Tetragonal AgSb2PSe2 from first principles

This crystal was derived from AgIn2PSe2 (I-4m2; itself a constructed crystal) by replacing In by Sb.

Method
VASP relaxed the cell in r2SCAN, with PBE PAW potentials (P, Se, Ag, Sb), a 450 eV cutoff, Gaussian smearing of 0.1 eV. A copy was also relaxed with PBEsol (VASP) and the machine-learned potential PET-OMat-S.

Computing times, on virtual CPUs of a shared AMD EPYC server
Method | k-points | One run
r2SCAN (VASP) | 9×9×9 | 3.7 min on 2 CPUs
PBEsol (VASP) | 9×9×9 | 2.4 min on 1 CPU
r2SCAN+rVV10 (VASP) | 9×9×9 | 9.9 min on 1 CPU
TASK (VASP) | 9×9×9 | 3.6 min on 1 CPU
HSE06 (VASP) | 5×5×5 | 11 min on 16 CPUs
sX-LDA (VASP) | 5×5×5 | 28 min on 16 CPUs
PET-OMat-S | n/a | under 1 s on 1 CPU
One run is the wall time to compute the 6-atom cell from scratch, at fixed geometry with those k-points, plus any analysis of its bands, orbitals and charges, which differs between methods.

The cell's proportions changed by 71% as it relaxed. A machine-learned potential finds that this structure, once disturbed, distorts and gains at least 116 meV per atom. The formation energy's elemental references include orthorhombic P. The density of states is a broadened average over interpolated bands, and can be 20% or more from the value at the Fermi level itself.

Structure
The crystal is tetragonal (I-4m2). Its primitive cell in extended XYZ format, in Å:
6
Lattice="0 -4.8841 0 -4.8841 0 0 2.442 -2.442 -6.722" pbc="T T T"
P 0 -2.442 -3.361
Se -2.442 -4.884 -5.593
Se -2.442 -4.884 -1.129
Ag 0 0 0
Sb -2.442 -2.442 -2.338
Sb 0 -4.884 -4.384

Stability
At 0 K, PET-OMat-S finds almost no stiffness against one strain. In r2SCAN it is unstable against its elements.

Properties
Formation energy (eV/atom): r2SCAN gives 0.083, PBEsol gives 0.104, PET-OMat-S gives 0.068
Volume per atom (Å³): r2SCAN gives 26.72, PBEsol gives 25.05, PET-OMat-S gives 29.32
Density of states at E_F (states/eV per atom): r2SCAN gives 0.38, PBEsol gives 0.40

It has no band gap in r2SCAN, and the states at the Fermi level are mainly Sb p and Se p. Local-orbital vdW-DF-cx in the program SIESTA has no result, as it relaxes the crystal to another structure.